Relaxed surfaces of CsBO2 (Pnma)

Miller indices refer to the conventional cell with roughly a = 4.4 Å, b = 4.2 Å, c = 15.5 Å. A slab's termination, or an adsorbate's site, needn't be the most stable one. Unless it was free, the lattice is the bulk crystal's, which may come from another functional.

A (001) slab with H2O added as an adsorbate (B8Cs8H2O17), relaxed in r2SCAN+rVV10 with the first 20 atoms held:
35
Lattice="4.2802 4.4609 0 -4.2802 4.4609 0 0 0 28.7548" pbc="T T F"
Cs 1.07 1.15 6.933
Cs 1.07 5.611 6.933
O -1.07 3.197 7.395
O -1.07 7.658 7.395
B -1.07 3.551 8.663
B 3.21 3.551 8.663
O -1.07 4.941 8.978
O 3.21 4.941 8.978
O -1.07 2.71 9.788
O -1.07 7.171 9.788
B -1.07 1.323 10.1
B -1.07 5.784 10.1
O -1.07 5.434 11.372
O 3.21 5.434 11.372
Cs -3.21 3.368 11.838
Cs 1.07 3.368 11.838
Cs -1.07 5.554 14.416
Cs 3.21 5.554 14.416
O -3.21 3.488 14.883
O 1.07 3.488 14.883
B 1.067 3.138 16.154
B 1.073 7.588 16.153
O 1.069 1.742 16.448
O 1.066 6.205 16.463
O -3.194 3.976 17.279
O 1.059 3.97 17.278
B -3.194 5.362 17.558
B 1.063 5.363 17.593
O 1.101 1.297 18.823
O 1.066 5.721 18.856
Cs -1.081 3.282 19.421
Cs -1.052 7.771 19.398
H -3.227 5.265 20.266
O -3.287 4.883 21.209
H -3.099 5.599 21.818
